Relaxed structures from a DFT study of gaseous SnCl2(OMe); name: dichloro(methoxo)tin

They can include metastable forms and fragments. An ion may have rearranged or come apart. Learned potentials proposed many of the starting structures.

The neutral form of SnCl2(OMe) (1 C, 2 Cl, 3 H, 1 O and 1 Sn atoms, doublet), relaxed in ωB97X-D3(BJ):
8
pbc="F F F"
Sn -0.066 0.579 -1.583
Cl -0.178 2.621 -0.46
Cl -1.986 0.336 -2.858
C 0.481 -0.693 1.026
O -0.221 -0.799 -0.206
H 0.45 0.324 1.432
H -0.007 -1.366 1.735
H 1.525 -1.003 0.915

The cation of SnCl2(OMe) (1 C, 2 Cl, 3 H, 1 O and 1 Sn atoms, charge +1, singlet), relaxed in ωB97X-D3(BJ):
8
pbc="F F F"
Sn -0.84 0.709 -1.104
Cl -0.526 2.735 -0.236
Cl -2.046 0.4 -2.934
C 0.726 -0.756 0.924
O -0.078 -0.798 -0.292
H 0.888 0.265 1.277
H 0.195 -1.333 1.679
H 1.68 -1.223 0.685

The anion of SnCl2(OMe) (1 C, 2 Cl, 3 H, 1 O and 1 Sn atoms, charge -1, singlet), relaxed in ωB97X-D3(BJ):
8
pbc="F F F"
Sn -0.108 -0.263 -1.987
Cl 1.165 1.831 -1.588
Cl -2.292 0.66 -1.255
C 0.242 -0.419 1.001
O 0.349 -1.107 -0.215
H -0.784 -0.072 1.186
H 0.529 -1.09 1.824
H 0.899 0.461 1.034
